Relaxed structures: amorphous Fe69Hf17B14

A learned potential made each cell by melting and quenching, and DFT then relaxed it at 0 K.

A cell of the glass, with its volume free (14 B, 69 Fe and 17 Hf atoms), relaxed in r2SCAN:
100
Lattice="10.7395 0 0 0 10.7395 0 0 0 10.7395" pbc="T T T"
Fe 0.993 2.552 0.004
Fe 6.069 6.176 0.138
Fe 3.56 6.105 0.325
Fe 9.011 8.744 0.278
Fe 3.972 10.676 0.33
Fe 3.273 2.375 0.439
Hf 6.769 10.358 0.489
Fe 8.419 6.221 0.621
Fe 2.737 8.59 0.775
Fe 7.018 4.082 0.899
Fe 5.602 2.029 0.967
B 7.052 7.854 1.013
Fe 1.741 0.506 1.274
Fe 1.653 4.413 1.348
Fe 8.047 1.918 1.379
Fe 10.475 2.129 2.055
B 1.907 2.457 2.189
Fe 10.639 5.712 2.219
Fe 2.349 6.718 2.31
Hf 0.601 9.112 2.288
Fe 9.196 0.016 2.429
Hf 4.332 4.377 2.446
Fe 9.2 7.544 2.387
Hf 4.927 8.028 2.41
Fe 8.927 4.018 2.538
Fe 3.816 1.507 2.638
Fe 7.525 9.042 2.645
Hf 7.052 5.958 2.918
Fe 6.606 3.029 3.039
Fe 3.166 9.839 3.055
B 8.306 1.865 3.439
Hf 6.042 0.238 3.504
Fe 1.43 0.923 3.58
Hf 0.501 3.798 3.99
B 2.926 7.751 4.124
Fe 0.811 7.061 4.233
Fe 2.499 5.361 4.294
Fe 9.32 6.2 4.347
Fe 2.853 2.886 4.425
Fe 4.664 6.416 4.444
B 5.905 4.467 4.457
Fe 9.758 8.627 4.458
B 10.684 10.539 4.483
Fe 9.875 1.716 4.697
Fe 8.464 10.509 4.676
Fe 5.112 2.521 4.822
Fe 7.232 8.193 4.788
Fe 3.549 0.527 5.016
Fe 1.709 9.339 5.045
Hf 8.311 3.938 5.121
Fe 7.228 1.608 5.318
Fe 6.688 5.972 5.694
Hf 4.664 8.846 5.691
Fe 4.336 4.612 5.801
Fe 10.727 5.379 6.109
Hf 1.307 1.384 6.258
B 10.445 3.345 6.266
B 8.69 8.737 6.322
Hf 2.472 6.792 6.52
Fe 0.046 7.979 6.473
Fe 10.055 10.29 6.501
Fe 1.931 4.063 6.573
Fe 7.202 10.191 6.575
Fe 5.28 0.737 6.688
B 4.963 6.476 6.666
Fe 8.761 6.645 6.693
Fe 3.783 2.522 6.875
Fe 6.875 8.001 7.298
Hf 9.012 1.726 7.385
Hf 6.287 3.266 7.351
Fe 2.547 9.244 7.466
Fe 8.803 4.397 7.851
B 0.546 9.664 7.926
Fe 3.752 5.173 8.066
Fe 6.384 5.816 8.169
Fe 0.301 3.408 8.302
Fe 0.178 6.05 8.29
Fe 3.3 0.464 8.442
Fe 4.604 7.539 8.362
B 0.893 8.031 8.403
Fe 9.428 8.73 8.523
Fe 0.575 0.862 8.582
Fe 5.31 9.801 8.568
Fe 2.551 2.69 8.822
Fe 7.629 10.601 8.85
Fe 8.619 6.422 9.085
Fe 5.343 1.412 9.274
Fe 2.547 7.296 9.329
B 3.436 9.202 9.434
B 7.401 4.635 9.63
Fe 7.073 8.196 9.622
Fe 1.872 4.794 9.69
Fe 7.468 2.367 9.799
Hf 4.913 3.988 9.937
Fe 1.39 9.622 9.863
B 2.057 0.917 10.034
Hf 9.876 0.53 10.577
Hf 9.662 4.007 10.585
Fe 4.939 8.304 10.583
Hf 0.361 7.018 10.717

A cell of the glass, with its volume free (14 B, 69 Fe and 17 Hf atoms), relaxed in r2SCAN:
100
Lattice="10.7774 0 0 0 10.7774 0 0 0 10.7774" pbc="T T T"
Hf 3.734 0.257 0.13
Fe 5.252 2.358 0.08
Hf 9.32 5.617 0.073
Fe 7.894 10.262 0.219
Fe 1.071 1.879 0.264
Fe 5.751 6.48 0.376
Fe 1.844 4.217 0.581
Fe 0.167 7.573 0.823
Fe 7.927 7.983 0.808
Hf 7.156 3.791 0.878
Fe 2.279 6.612 0.946
Fe 5.699 9.023 0.934
Fe 4.357 4.536 1.097
Fe 6.143 0.799 1.504
Fe 10.063 3.529 1.458
B 7.517 6.068 1.613
Fe 8.851 1.324 1.659
Fe 2.433 9.026 1.72
Hf 10.291 9.749 1.832
Fe 1.875 0.502 2.085
Fe 0.447 5.467 2.241
Hf 3.885 2.213 2.441
Hf 4.162 7.107 2.594
Fe 4.55 10.118 2.649
Fe 1.065 2.787 2.707
Fe 9.275 7.138 2.67
Fe 6.026 5.121 2.924
Fe 6.779 7.435 2.949
Fe 2.646 4.779 2.975
Hf 7.363 9.947 2.967
Fe 8.473 4.839 3.149
Fe 1.197 7.584 3.215
B 0.275 0.959 3.313
B 10.375 4.2 3.614
Hf 6.948 2.438 3.651
Fe 9.566 2.362 3.699
B 2.988 10.735 3.847
Fe 1.066 9.978 4.092
Fe 9.402 0.052 4.152
B 5.416 8.758 4.185
Fe 2.289 1.718 4.449
Fe 3.357 8.802 4.355
Fe 10.506 6.138 4.631
Fe 9.886 8.515 4.602
B 6.831 4.642 4.826
Fe 1.241 3.894 4.888
Fe 5.559 6.692 4.91
Hf 4.432 3.948 5.035
Fe 7.978 6.462 4.995
Hf 5.041 0.38 5.23
Fe 2.898 6.1 5.165
Fe 7.129 8.894 5.297
Fe 7.812 0.91 5.615
Fe 1.574 7.937 5.628
Hf 0.061 1.321 5.89
Hf 9.084 3.979 5.856
B 0.393 9.643 6.08
Fe 2.484 10.387 6.055
Fe 6.556 2.824 6.34
B 8.717 7.867 6.317
Fe 4.469 8.395 6.532
B 2.285 4.482 6.6
B 4.618 6.137 6.553
Fe 9.009 9.873 6.557
Fe 0.6 5.682 6.777
B 0.707 3.54 6.904
Fe 6.502 5.184 6.876
Hf 2.797 2.117 7.022
Fe 10.565 7.937 7.12
Fe 6.877 7.598 7.207
Fe 6.576 10.147 7.361
Fe 8.971 6.173 7.563
Fe 2.827 6.538 7.575
Fe 4.093 4.417 7.692
Fe 1.908 8.875 7.842
Fe 0.054 10.463 7.994
Fe 4.162 10.553 7.956
Hf 8.402 1.216 8.194
Fe 5.229 2.155 8.206
Fe 10.105 4.248 8.41
Fe 7.792 4.045 8.507
Fe 5.123 6.592 8.519
Fe 0.41 2.154 8.587
Fe 1.736 4.238 8.658
Fe 2.006 0.457 8.988
Hf 9.087 8.666 9.206
Fe 7.315 6.327 9.345
Hf 0.887 6.65 9.329
Fe 6.304 8.646 9.437
Fe 5.612 4.352 9.49
Fe 6.077 0.331 9.572
B 6.877 2.524 9.553
Fe 3.29 2.862 9.787
Fe 3.443 5.518 9.878
Hf 3.626 8.221 9.885
Fe 10.154 0.371 10.205
Fe 9.169 2.67 10.207
B 0.202 3.721 10.198
Fe 1.17 9.466 10.375
B 7.433 1.486 10.773

A cell of the glass, with its volume free (14 B, 69 Fe and 17 Hf atoms), relaxed in r2SCAN:
100
Lattice="10.7946 0 0 0 10.7946 0 0 0 10.7946" pbc="T T T"
Fe 2.912 6.546 0.088
Fe 6.745 8.044 0.123
Fe 1.266 1.127 0.206
Fe 4.357 4.176 0.302
B 0.976 5.694 0.326
Fe 9.628 5.932 0.255
Fe 0.534 7.87 0.473
B 1.485 9.789 0.687
Fe 6.891 5.365 0.789
Fe 8.863 9.05 0.77
Fe 3.55 1.996 0.975
Hf 6.669 2.657 1.084
B 8.123 6.985 1.134
B 8.73 4.147 1.282
Fe 2.247 4.385 1.427
Fe 10.515 10.748 1.51
Fe 9.642 2.323 1.582
Fe 2.885 8.548 1.714
Fe 5.139 9.365 1.665
B 7.132 9.688 1.708
Fe 8.074 0.65 2.071
Fe 10.64 4.703 2.076
Fe 2.166 0.165 2.341
Hf 4.54 6.164 2.338
Fe 1.448 6.511 2.253
Fe 9.743 7.381 2.331
Fe 1.154 2.463 2.359
Fe 6.996 7.821 2.699
Fe 8.173 5.579 2.803
Fe 0.685 8.967 2.756
Fe 3.539 3.278 2.968
Hf 4.706 0.845 3.06
Fe 8.926 9.543 3.188
B 7.03 1.692 3.353
Fe 5.878 3.748 3.428
Fe 10.56 0.889 3.632
Fe 6.695 10.219 3.795
Hf 8.939 3.237 3.854
Fe 4.7 8.648 3.898
Fe 10.397 5.995 4.07
Hf 1.547 4.469 4.298
Fe 6.48 6.019 4.5
Hf 2.303 7.453 4.531
Fe 8.701 7.55 4.649
Fe 2.739 9.981 4.568
B 4.396 2.569 4.73
Fe 8.409 0.843 4.839
Hf 2.131 1.65 4.912
B 8.557 5.485 4.967
Fe 6.312 2.077 5.127
Fe 4.33 4.631 5.072
Hf 0.022 9.638 5.249
B 8.258 9.649 5.206
Fe 6.567 8.247 5.432
Fe 4.568 0.594 5.771
Fe 4.588 6.952 5.831
Fe 7.021 4.137 5.994
Fe 10.329 1.578 6.207
Fe 9.463 4.136 6.326
Fe 4.195 9.206 6.442
Fe 6.648 10.375 6.414
Hf 10.764 6.675 6.572
Fe 2.698 5.738 6.686
B 8.856 10.648 6.676
Fe 7.986 6.269 6.894
Fe 8.597 8.564 6.864
Fe 1.967 8.377 7.099
Hf 4.345 2.838 7.191
Fe 5.555 5.48 7.428
Hf 1.212 3.724 7.506
Hf 2.456 0.244 7.692
Hf 7.284 1.793 7.683
Fe 10.721 9.837 7.692
B 9.513 0.741 8.03
B 7.894 4.305 7.976
Hf 6.165 8.207 8.21
Fe 9.53 2.847 8.26
Fe 3.665 7.142 8.362
Fe 5.177 10.733 8.417
B 3.75 9.201 8.545
Fe 9.721 5.239 8.57
Fe 8.011 10.094 8.648
Fe 0.543 1.464 8.725
Fe 3.587 4.834 8.788
Fe 1.191 6.297 9.013
Hf 9.433 7.873 9.189
Fe 6.055 3.969 9.29
Fe 7.463 6.01 9.277
Fe 1.999 8.705 9.614
Fe 2.654 2.662 9.655
Fe 4.985 1.831 9.778
Fe 0.047 10.08 9.941
Fe 8.295 3.776 10.051
Fe 5.218 6.243 10.057
B 2.172 4.704 10.163
Hf 8.907 1.022 10.342
Hf 0.114 3.533 10.445
Fe 4.43 8.465 10.393
Fe 3.397 10.616 10.541
Fe 6.366 10.554 10.587
